Relaxed point defects in Ba2Ca2Bi3 (C2/m)

Each is one defect in a periodic cell, named by the atoms that it adds and removes. Nearby atoms may have rearranged, and its site needn't be the most stable one. Unless it was free, the lattice is the bulk crystal's, which may come from another functional.

Ca in place of one Bi atom (Ba16Bi23Ca17, charge +5), loosely relaxed in r2SCAN+rVV10:
56
Lattice="0 -10.5244 0 8.7733 0 -11.561 9.7289 0 11.5496" pbc="T T T"
Ca 8.871 0 -9.822
Ca 9.08 -5.264 -9.471
Bi 8.885 -8.013 -7.707
Bi 8.893 -2.513 -7.696
Ca 10.284 -10.518 -6.521
Ba 6.266 -0.009 -6.342
Ba 6.649 -5.277 -6.134
Ba 11.554 -7.417 -5.279
Ba 11.579 -3.079 -5.255
Bi 13.477 -10.507 -4.389
Bi 4.871 -7.921 -4.271
Bi 14.288 -5.262 -4.35
Bi 4.886 -2.609 -4.268
Bi 9.21 -5.256 -3.673
Ca 2.478 -7.873 -1.966
Ba 15.113 -7.858 -1.979
Ba 5.696 -5.262 -2.006
Ba 15.105 -2.655 -1.985
Ca 2.487 -2.646 -1.967
Ba 5.556 -10.521 -1.922
Ca 11.904 -5.262 -1.946
Ca 8.969 -7.686 -1.784
Ca 8.96 -2.832 -1.788
Ca 12.067 -10.523 -1.715
Bi 11.812 -7.873 -0.253
Bi 11.804 -2.651 -0.264
Bi 2.525 -10.522 -0.223
Bi 2.566 -5.261 -0.153
Bi 6.621 -7.921 0.212
Bi 6.618 -2.6 0.213
Bi 15.728 -0.003 0.3
Bi 15.909 -5.255 0.406
Ca 9.514 -7.898 1.948
Ca 6.764 -5.262 1.917
Ca 9.511 -2.628 1.941
Ca 6.807 -10.523 1.953
Ba 3.462 -7.895 2.001
Ba 3.464 -2.633 1.999
Ca 15.913 -7.886 2.106
Ba 12.649 -5.257 2.116
Ca 15.912 -2.637 2.113
Ba 12.594 -0.003 2.148
Bi 9.322 -5.266 3.648
Bi 9.331 -0.004 3.694
Bi 4.516 -0.014 4.208
Bi 4.582 -5.251 4.271
Bi 13.571 -7.856 4.414
Bi 13.572 -2.658 4.42
Ba 7.326 -7.895 5.319
Ba 7.333 -2.644 5.321
Ba 11.628 -5.259 6.246
Ba 11.63 -10.515 6.299
Bi 9.57 -7.876 7.964
Bi 9.58 -2.629 7.96
Ca 9.403 -10.52 9.67
Ca 9.443 -5.253 9.765

Ca in place of one Bi atom (Ba16Bi23Ca17, charge +2, atomic moments summing to 0.5 μB), relaxed in r2SCAN+rVV10:
56
Lattice="0 -10.5244 0 8.7733 0 -11.561 9.7289 0 11.5496" pbc="T T T"
Ca 9.03 -0.001 -9.848
Ca 9.194 -5.272 -9.563
Bi 9.057 -8.007 -7.834
Bi 9.072 -2.529 -7.84
Ca 10.479 0 -6.481
Ba 6.749 -5.279 -6.176
Ba 6.525 -0.012 -6.228
Bi 13.56 -10.521 -5.395
Ba 11.451 -7.358 -5.185
Ba 11.446 -3.146 -5.166
Bi 4.878 -7.886 -4.351
Bi 4.9 -2.672 -4.34
Bi 14.227 -5.266 -4.118
Bi 9.071 -10.514 -3.723
Bi 9.119 -5.262 -3.515
Ca 11.907 -10.512 -2.409
Ba 5.807 0 -2.057
Ca 2.562 -7.9 -2.035
Ba 15.13 -7.875 -1.962
Ba 5.819 -5.276 -2.019
Ca 2.577 -2.629 -2.032
Ba 15.124 -2.633 -1.979
Ca 9.002 -7.957 -1.892
Ca 11.835 -5.267 -1.854
Ca 8.993 -2.561 -1.906
Bi 11.898 -8.008 -0.359
Bi 11.892 -2.513 -0.38
Bi 2.59 -5.269 -0.321
Bi 2.697 -10.522 -0.24
Bi 6.666 -2.597 0.247
Bi 6.671 -7.936 0.263
Bi 15.919 -0.004 0.296
Bi 16.03 -5.257 0.428
Ca 9.584 -7.925 1.874
Ca 6.812 -5.261 1.949
Ba 3.53 -2.746 1.943
Ca 9.578 -2.605 1.858
Ba 3.533 -7.79 1.956
Ba 12.741 -5.252 2.013
Ca 6.708 -0.009 2.011
Ba 12.708 -0.005 1.972
Ca 16.059 -7.906 2.09
Ca 16.067 -2.618 2.094
Bi 9.448 -5.261 3.586
Bi 9.3 -0.009 3.652
Bi 4.576 -5.253 4.201
Bi 13.661 -7.875 4.311
Bi 13.671 -2.625 4.323
Ba 7.333 -7.78 5.358
Ba 7.333 -2.743 5.366
Ba 11.714 -10.515 6.17
Ba 11.767 -5.257 6.214
Bi 9.639 -7.912 7.922
Bi 9.655 -2.604 7.914
Ca 9.434 -5.254 9.648
Ca 9.517 -0.001 9.662

Ca in place of one Bi atom (Ba16Bi23Ca17, charge +4, atomic moments summing to 0.2 μB), relaxed in r2SCAN+rVV10:
56
Lattice="0 -10.5244 0 8.7733 0 -11.561 9.7289 0 11.5496" pbc="T T T"
Ca 8.948 -0.001 -9.759
Ca 9.079 -5.262 -9.462
Bi 8.903 -7.995 -7.678
Bi 8.908 -2.534 -7.674
Ba 6.237 -0.005 -6.341
Ca 10.095 0 -6.3
Ba 6.658 -5.275 -6.132
Ba 11.645 -7.489 -5.214
Ba 11.64 -3.019 -5.205
Bi 13.916 -10.521 -4.327
Bi 4.857 -7.908 -4.284
Bi 14.302 -5.265 -4.299
Bi 4.87 -2.618 -4.285
Bi 9.2 -5.264 -3.688
Ba 5.602 -10.523 -1.959
Ba 5.726 -5.258 -2.013
Ca 11.764 0 -2.013
Ca 2.517 -7.869 -1.941
Ba 15.103 -7.895 -1.941
Ca 8.914 -7.805 -1.926
Ca 11.832 -5.266 -1.943
Ca 8.911 -2.721 -1.93
Ca 2.521 -2.644 -1.944
Ba 15.101 -2.626 -1.949
Bi 11.772 -7.931 -0.336
Bi 11.771 -2.6 -0.346
Bi 2.578 -10.52 -0.196
Bi 2.578 -5.257 -0.124
Bi 6.608 -7.922 0.196
Bi 6.612 -2.597 0.197
Bi 15.915 -5.255 0.41
Bi 15.82 -0.003 0.364
Ca 9.477 -7.904 1.876
Ca 6.745 -5.261 1.925
Ca 9.478 -2.621 1.873
Ca 6.685 -10.522 1.995
Ba 3.466 -2.63 2.049
Ba 3.456 -7.887 2.052
Ca 15.95 -7.881 2.128
Ba 12.641 -5.258 2.057
Ca 15.949 -2.642 2.132
Ba 12.593 -0.003 2.05
Bi 9.333 -5.266 3.612
Bi 9.299 -0.004 3.643
Bi 4.354 -10.52 4.334
Bi 4.587 -5.248 4.32
Bi 13.557 -7.863 4.389
Bi 13.561 -2.656 4.39
Ba 7.361 -7.903 5.363
Ba 7.358 -2.627 5.36
Ba 11.632 -5.255 6.234
Ba 11.619 -10.513 6.252
Bi 9.609 -7.873 7.994
Bi 9.614 -2.63 7.988
Ca 9.434 -10.518 9.702
Ca 9.45 -5.254 9.773

Bi in place of one Ba atom (Ba15Bi25Ca16, charge +1), relaxed in r2SCAN+rVV10:
56
Lattice="0 -10.5244 0 8.7733 0 -11.561 9.7289 0 11.5496" pbc="T T T"
Ca 9.037 -5.257 -9.68
Ca 9.079 -0.008 -9.591
Bi 8.86 -7.872 -7.887
Bi 8.847 -2.661 -7.874
Ba 6.748 -10.52 -6.322
Ba 6.807 -5.277 -6.227
Ba 11.301 -7.815 -5.354
Ba 11.297 -2.676 -5.351
Bi 5.04 -7.956 -4.27
Bi 14.188 -5.266 -4.323
Bi 5.064 -2.583 -4.273
Bi 13.992 -0.011 -4.333
Bi 9.202 -5.257 -3.674
Bi 9.054 -0.001 -3.694
Bi 6.11 -0.032 -2.436
Ba 5.822 -5.26 -2.057
Ca 11.732 -10.523 -1.974
Ca 8.912 -7.872 -1.954
Ba 15.092 -7.929 -2.029
Ca 11.835 -5.263 -2.01
Ba 15.088 -2.601 -2.033
Ca 2.745 -7.99 -1.937
Ca 8.923 -2.653 -1.949
Ca 2.748 -2.532 -1.95
Bi 11.823 -7.897 -0.263
Bi 2.66 -5.257 -0.255
Bi 11.825 -2.632 -0.262
Bi 2.713 -0.001 -0.11
Bi 6.505 -7.957 0.074
Bi 6.53 -2.57 0.077
Bi 15.871 -5.259 0.241
Bi 15.91 -0.005 0.306
Ca 9.409 -7.909 1.801
Ca 9.416 -2.607 1.803
Ca 6.527 -10.522 1.871
Ca 6.589 -5.261 1.898
Ca 15.952 -7.883 2.015
Ca 15.932 -2.647 2.031
Ba 12.661 -10.52 2.054
Ba 3.394 -7.854 2.087
Ba 12.67 -5.266 2.063
Ba 3.391 -2.665 2.086
Bi 9.219 -10.521 3.558
Bi 9.248 -5.251 3.551
Bi 4.308 -10.504 4.325
Bi 13.675 -7.921 4.414
Bi 4.413 -5.24 4.36
Bi 13.627 -2.602 4.436
Ba 7.245 -7.929 5.372
Ba 7.259 -2.606 5.378
Ba 11.625 -10.516 6.155
Ba 11.605 -5.312 6.179
Bi 9.719 -7.922 7.974
Bi 9.742 -2.604 7.955
Ca 9.531 -5.255 9.691
Ca 9.567 -0.011 9.775

Bi in place of one Ba atom (Ba15Bi25Ca16, charge +3), relaxed in r2SCAN+rVV10:
56
Lattice="0 -10.5244 0 8.7733 0 -11.561 9.7289 0 11.5496" pbc="T T T"
Ca 8.989 -10.511 -9.753
Ca 9.142 -5.225 -9.4
Bi 8.878 -8.005 -7.754
Bi 8.867 -2.449 -7.727
Ba 6.622 -5.235 -6.27
Bi 7.629 -10.407 -6.23
Ba 11.409 -7.853 -5.301
Ba 11.41 -2.663 -5.291
Bi 4.956 -8.033 -4.581
Bi 14.102 -5.282 -4.392
Bi 4.778 -2.717 -4.438
Bi 14.31 -0.013 -4.306
Bi 9.11 -5.271 -3.79
Bi 9.233 -10.523 -3.692
Ba 5.793 -0.021 -2.21
Ca 11.974 -10.504 -2.073
Ba 5.799 -5.291 -2.111
Ca 11.73 -5.261 -2.113
Ca 2.65 -7.886 -1.999
Ca 8.952 -7.829 -1.965
Ba 15.114 -7.78 -1.957
Ca 8.93 -2.702 -1.995
Ba 15.105 -2.738 -1.953
Ca 2.582 -2.657 -1.939
Bi 11.811 -7.888 -0.35
Bi 11.789 -2.617 -0.383
Bi 2.607 -10.516 -0.269
Bi 2.673 -5.282 -0.07
Bi 6.575 -7.936 0.122
Bi 6.554 -2.617 0.107
Bi 15.825 -10.519 0.235
Bi 16.031 -5.253 0.558
Ca 9.44 -7.9 1.803
Ca 9.425 -2.628 1.778
Ca 6.567 -5.269 1.89
Ba 12.631 -5.245 1.908
Ca 6.658 -0.009 1.931
Ba 12.592 -0.002 1.965
Ba 3.483 -7.975 2.06
Ba 3.485 -2.539 2.066
Ca 15.863 -7.991 2.174
Ca 15.903 -2.516 2.167
Bi 9.247 -5.252 3.517
Bi 9.292 -0.01 3.588
Bi 13.368 -7.78 4.319
Bi 4.315 -5.249 4.293
Bi 4.444 -10.508 4.431
Bi 13.455 -2.668 4.35
Ba 7.297 -7.87 5.362
Ba 7.279 -2.658 5.354
Ba 11.461 -5.266 6.169
Ba 11.65 -0.03 6.212
Bi 9.671 -7.843 7.974
Bi 9.631 -2.69 7.997
Ca 9.436 -10.515 9.643
Ca 9.555 -5.283 9.882

Bi in place of one Ba atom (Ba15Bi25Ca16, charge -1), relaxed in r2SCAN+rVV10:
56
Lattice="0 -10.5244 0 8.7733 0 -11.561 9.7289 0 11.5496" pbc="T T T"
Ca 9.014 -5.24 -9.704
Ca 9.097 -0.002 -9.54
Bi 8.858 -7.846 -7.875
Bi 8.813 -2.661 -7.892
Ba 6.573 -0.019 -6.267
Ba 6.7 -5.232 -6.219
Ba 11.269 -7.845 -5.325
Ba 11.232 -2.684 -5.337
Bi 13.96 -10.521 -4.366
Bi 4.999 -7.882 -4.339
Bi 14.192 -5.26 -4.309
Bi 4.903 -2.479 -4.338
Bi 9.142 -5.323 -3.692
Bi 8.926 -0.208 -3.648
Ca 11.788 -5.305 -2.065
Ba 15.082 -2.574 -2.064
Bi 6.158 -0.702 -2.051
Ca 11.645 -0.03 -2.054
Ca 2.83 -7.983 -1.976
Ca 8.651 -8.004 -2.033
Ba 15.066 -7.949 -2.046
Ba 5.808 -5.101 -2.04
Ca 2.67 -2.505 -2.001
Ca 8.993 -2.802 -1.83
Bi 11.737 -7.931 -0.386
Bi 11.869 -2.647 -0.356
Bi 2.607 -5.22 -0.295
Bi 2.731 0 -0.097
Bi 6.512 -7.737 0.231
Bi 15.889 -5.269 0.172
Bi 15.959 -10.507 0.283
Bi 6.783 -2.633 0.421
Ca 6.605 -10.413 1.835
Ca 9.418 -7.821 1.781
Ba 12.689 -10.488 1.968
Ca 15.978 -7.867 2.008
Ba 12.665 -5.299 1.964
Ca 15.873 -2.645 1.989
Ba 3.419 -7.801 2.059
Ca 6.699 -5.239 2.086
Ba 3.415 -2.661 2.073
Ca 9.727 -2.582 2.051
Bi 9.263 -10.414 3.59
Bi 9.333 -5.262 3.694
Bi 13.475 -2.649 4.099
Bi 4.31 -10.501 4.279
Bi 13.669 -7.855 4.326
Bi 4.391 -5.221 4.395
Ba 7.247 -2.55 5.327
Ba 7.303 -7.905 5.381
Ba 11.766 -10.508 6.13
Ba 11.797 -5.24 6.2
Bi 9.692 -2.555 7.918
Bi 9.771 -7.919 7.959
Ca 9.517 -5.249 9.612
Ca 9.602 -10.497 9.77

Bi in place of one Ba atom (Ba15Bi25Ca16, charge -3), relaxed in r2SCAN+rVV10:
56
Lattice="0 -10.5244 0 8.7733 0 -11.561 9.7289 0 11.5496" pbc="T T T"
Ca 9.008 -5.269 -9.726
Ca 9.136 -0.001 -9.544
Bi 8.87 -7.852 -7.913
Bi 8.882 -2.687 -7.917
Ba 6.636 -5.29 -6.242
Ba 6.557 -0.018 -6.247
Ba 11.23 -7.844 -5.264
Ba 11.245 -2.661 -5.28
Bi 14.082 -0.006 -4.361
Bi 14.126 -5.271 -4.234
Bi 4.933 -2.336 -4.129
Bi 5.036 -8.227 -4.014
Bi 9.157 -0.005 -3.943
Bi 8.979 -5.251 -3.679
Ca 8.426 -8.087 -2.128
Ca 11.563 -5.266 -2.054
Ca 8.524 -2.443 -2.095
Ca 11.641 0.001 -2.13
Ba 15.031 -7.942 -2.035
Ba 15.035 -2.586 -2.037
Ca 2.72 -7.968 -1.922
Ba 5.791 -5.249 -1.888
Ca 2.701 -2.539 -1.944
Bi 5.583 -0.046 -1.926
Bi 11.713 -7.927 -0.488
Bi 11.714 -2.603 -0.48
Bi 2.578 -5.25 -0.261
Bi 2.828 -10.518 -0.065
Bi 15.929 -5.265 0.13
Bi 16.034 -0.003 0.231
Bi 6.662 -7.749 0.493
Bi 6.674 -2.757 0.474
Ca 6.684 -10.515 1.818
Ca 9.606 -7.868 1.886
Ba 12.699 -5.263 1.88
Ca 9.606 -2.654 1.895
Ba 12.724 -0.005 1.936
Ca 15.949 -7.884 1.963
Ca 15.965 -2.649 1.961
Ba 3.486 -7.776 2.133
Ba 3.49 -2.726 2.124
Ca 6.805 -5.253 2.249
Bi 9.346 -0.004 3.608
Bi 9.456 -5.254 3.757
Bi 13.654 -7.842 4.089
Bi 13.681 -2.691 4.1
Bi 4.371 -10.505 4.293
Bi 4.426 -5.247 4.458
Ba 7.307 -7.962 5.308
Ba 7.318 -2.571 5.319
Ba 11.946 -10.498 6.111
Ba 11.918 -5.305 6.156
Bi 9.766 -7.931 7.906
Bi 9.762 -2.579 7.901
Ca 9.514 -5.253 9.56
Ca 9.579 -10.522 9.665

Bi in place of one Ba atom (Ba15Bi25Ca16, charge +2, atomic moments summing to 0.6 μB), relaxed in r2SCAN+rVV10:
56
Lattice="0 -10.5244 0 8.7733 0 -11.561 9.7289 0 11.5496" pbc="T T T"
Ca 8.984 -10.516 -9.746
Ca 9.132 -5.221 -9.392
Bi 8.866 -8.006 -7.748
Bi 8.845 -2.446 -7.719
Ba 6.592 -5.255 -6.274
Bi 7.587 -10.39 -6.197
Ba 11.418 -7.873 -5.296
Ba 11.415 -2.635 -5.291
Bi 4.95 -8.017 -4.537
Bi 14.096 -5.276 -4.4
Bi 4.803 -2.687 -4.435
Bi 14.292 -0.001 -4.3
Bi 9.117 -5.27 -3.8
Bi 9.242 0 -3.687
Ba 5.793 -0.027 -2.219
Ca 11.975 -10.512 -2.063
Ba 5.791 -5.289 -2.123
Ca 11.733 -5.261 -2.116
Ca 2.65 -7.883 -2
Ca 8.95 -7.824 -1.966
Ba 15.116 -7.792 -1.978
Ca 2.586 -2.66 -1.954
Ca 8.933 -2.709 -1.99
Ba 15.112 -2.734 -1.975
Bi 11.788 -2.628 -0.371
Bi 2.595 -10.521 -0.276
Bi 11.808 -7.885 -0.349
Bi 2.669 -5.28 -0.065
Bi 6.58 -7.939 0.126
Bi 6.561 -2.618 0.114
Bi 15.827 -10.518 0.223
Bi 16.026 -5.25 0.54
Ca 9.445 -7.9 1.817
Ca 9.427 -2.633 1.797
Ca 6.563 -5.272 1.891
Ba 12.642 -5.248 1.938
Ca 6.675 -0.011 1.945
Ba 12.598 -10.511 1.993
Ba 3.485 -7.99 2.053
Ba 3.48 -2.529 2.063
Ca 15.859 -7.988 2.162
Ca 15.893 -2.515 2.164
Bi 9.23 -5.259 3.524
Bi 9.307 -0.014 3.591
Bi 13.399 -7.799 4.31
Bi 4.293 -5.25 4.277
Bi 13.447 -2.675 4.342
Bi 4.442 -10.512 4.406
Ba 7.29 -2.648 5.346
Ba 7.3 -7.906 5.357
Ba 11.481 -5.266 6.166
Ba 11.684 -0.009 6.199
Bi 9.675 -7.835 7.979
Bi 9.642 -2.69 7.991
Ca 9.431 -10.52 9.624
Ca 9.561 -5.276 9.872

Bi in place of one Ba atom (Ba15Bi25Ca16, charge -2, atomic moments summing to 0.5 μB), relaxed in r2SCAN+rVV10:
56
Lattice="0 -10.5244 0 8.7733 0 -11.561 9.7289 0 11.5496" pbc="T T T"
Ca 9.021 -5.267 -9.715
Ca 9.136 -0.002 -9.572
Bi 8.876 -7.864 -7.913
Bi 8.888 -2.675 -7.911
Ba 6.618 -0.033 -6.264
Ba 6.695 -5.279 -6.242
Ba 11.241 -7.843 -5.28
Ba 11.258 -2.667 -5.288
Bi 14.086 -0.005 -4.351
Bi 14.122 -5.27 -4.246
Bi 4.922 -2.413 -4.226
Bi 5.031 -8.161 -4.101
Bi 9.157 -0.017 -3.907
Bi 9.008 -5.266 -3.652
Ca 11.662 -10.521 -2.109
Ca 8.481 -8.085 -2.102
Ca 8.602 -2.475 -2.065
Bi 5.553 -0.067 -2.096
Ba 15.041 -7.928 -2.037
Ca 11.603 -5.273 -2.033
Ba 15.04 -2.598 -2.039
Ca 2.699 -2.549 -1.968
Ca 2.705 -7.954 -1.947
Ba 5.8 -5.243 -1.887
Bi 11.743 -7.925 -0.427
Bi 11.744 -2.608 -0.429
Bi 2.589 -5.249 -0.267
Bi 2.815 -10.514 -0.125
Bi 15.921 -5.264 0.167
Bi 16.019 -0.002 0.248
Bi 6.646 -2.694 0.421
Bi 6.631 -7.79 0.456
Ca 6.678 -10.509 1.891
Ca 9.558 -7.869 1.869
Ba 12.698 -5.263 1.924
Ca 9.571 -2.636 1.881
Ba 12.712 -0.005 1.945
Ca 15.954 -7.887 1.984
Ca 15.973 -2.646 1.976
Ba 3.477 -7.795 2.125
Ba 3.48 -2.702 2.115
Ca 6.775 -5.241 2.187
Bi 9.351 -10.519 3.616
Bi 9.43 -5.247 3.717
Bi 13.681 -7.859 4.203
Bi 13.684 -2.676 4.155
Bi 4.367 -10.507 4.314
Bi 4.431 -5.243 4.44
Ba 7.287 -7.939 5.326
Ba 7.299 -2.582 5.34
Ba 11.893 -10.521 6.128
Ba 11.851 -5.283 6.167
Bi 9.755 -7.923 7.906
Bi 9.75 -2.589 7.906
Ca 9.507 -5.255 9.584
Ca 9.568 -10.521 9.666

Bi in place of one Ca atom (Ba16Bi25Ca15, charge +1), relaxed in r2SCAN+rVV10:
56
Lattice="0 -10.5244 0 8.7733 0 -11.561 9.7289 0 11.5496" pbc="T T T"
Ca 9.086 -5.268 -9.666
Ca 9.04 -0.001 -9.72
Bi 8.885 -7.918 -7.935
Bi 8.897 -2.619 -7.938
Ba 6.783 -5.263 -6.251
Ba 6.801 -0.013 -6.229
Ba 11.243 -7.832 -5.356
Ba 11.256 -2.668 -5.353
Bi 4.895 -7.898 -4.362
Bi 14.104 -5.275 -4.352
Bi 4.878 -2.632 -4.354
Bi 14.191 -0.013 -4.337
Bi 9.205 -10.517 -3.683
Bi 9.162 -5.257 -3.649
Ba 5.812 -5.272 -2.094
Ca 11.848 -10.522 -2.046
Ca 2.561 -7.877 -2.033
Ba 15.081 -7.881 -2.036
Ca 11.811 -5.261 -2.004
Ba 15.081 -2.651 -2.036
Ca 2.553 -2.645 -2.031
Ba 5.842 -0.003 -2.021
Ca 9.024 -7.905 -1.927
Ca 9.019 -2.61 -1.932
Bi 2.599 -10.521 -0.328
Bi 11.866 -7.904 -0.258
Bi 2.66 -5.262 -0.252
Bi 11.861 -2.62 -0.261
Bi 6.665 -7.879 0.234
Bi 6.664 -2.655 0.227
Bi 15.889 -0.003 0.221
Bi 15.912 -5.263 0.251
Ca 9.51 -7.891 1.875
Ca 9.5 -2.635 1.866
Ba 3.484 -7.938 1.999
Ca 15.954 -7.9 1.997
Ca 6.678 -5.264 2.028
Ba 12.695 -5.26 2.016
Ba 3.485 -2.577 1.995
Ca 15.968 -2.629 1.996
Ba 12.726 -0.007 1.987
Bi 6.67 -10.523 2.065
Bi 9.33 -5.265 3.621
Bi 9.241 -0.004 3.69
Bi 13.6 -7.912 4.314
Bi 4.361 -5.245 4.317
Bi 13.624 -2.606 4.313
Bi 4.4 -10.49 4.382
Ba 7.219 -7.847 5.356
Ba 7.218 -2.697 5.353
Ba 11.739 -5.254 6.181
Ba 11.818 -10.517 6.264
Bi 9.658 -7.879 7.868
Bi 9.653 -2.633 7.865
Ca 9.446 -10.52 9.604
Ca 9.482 -5.26 9.645

Bi in place of one Ca atom (Ba16Bi25Ca15, charge -1), relaxed in r2SCAN+rVV10:
56
Lattice="0 -10.5244 0 8.7733 0 -11.561 9.7289 0 11.5496" pbc="T T T"
Ca 9.223 -5.275 -9.463
Bi 9.241 0 -9.418
Bi 8.909 -7.919 -7.699
Bi 8.922 -2.624 -7.708
Ba 6.558 -5.27 -6.395
Ba 6.821 -0.019 -6.155
Ba 11.41 -7.949 -5.267
Ba 11.412 -2.559 -5.269
Bi 13.998 -5.269 -4.497
Bi 4.863 -7.906 -4.406
Bi 4.846 -2.652 -4.414
Bi 14.282 -0.021 -4.223
Bi 9.069 -5.254 -3.837
Bi 9.284 0 -3.63
Ba 15.032 -7.655 -2.055
Ba 5.84 -5.27 -2.117
Ca 11.638 -5.262 -2.118
Ba 15.037 -2.877 -2.073
Ba 5.84 -0.012 -2.096
Ca 8.942 -7.889 -1.978
Ca 2.599 -7.842 -2.037
Ca 2.592 -2.716 -2.046
Ca 8.948 -2.636 -1.967
Ca 12.001 -0.007 -1.909
Bi 2.621 -0.027 -0.535
Bi 11.771 -7.813 -0.315
Bi 11.779 -2.723 -0.303
Bi 15.292 -0.004 -0.245
Bi 2.737 -5.278 -0.109
Bi 6.587 -7.915 0.193
Bi 6.593 -2.627 0.199
Bi 16.074 -5.268 0.516
Ca 16.245 -8.241 1.843
Ca 9.452 -7.858 1.834
Ca 9.461 -2.693 1.841
Ca 16.245 -2.299 1.842
Ba 12.592 -10.522 2.021
Ca 6.482 -5.272 1.95
Ba 12.788 -5.27 1.962
Ba 3.33 -2.371 2.045
Ca 6.72 -0.007 1.985
Ba 3.322 -8.174 2.053
Bi 9.206 -5.282 3.612
Bi 9.358 -0.014 3.627
Bi 13.724 -7.936 4.222
Bi 4.16 -5.262 4.201
Bi 13.717 -2.574 4.215
Bi 4.53 -0.004 4.415
Ba 7.272 -7.935 5.35
Ba 7.255 -2.621 5.345
Ba 11.651 -5.267 6.124
Ba 11.748 -0.002 6.298
Bi 9.622 -7.85 7.985
Bi 9.618 -2.681 7.982
Ca 9.58 -5.271 9.843
Ca 9.358 -0.009 9.828
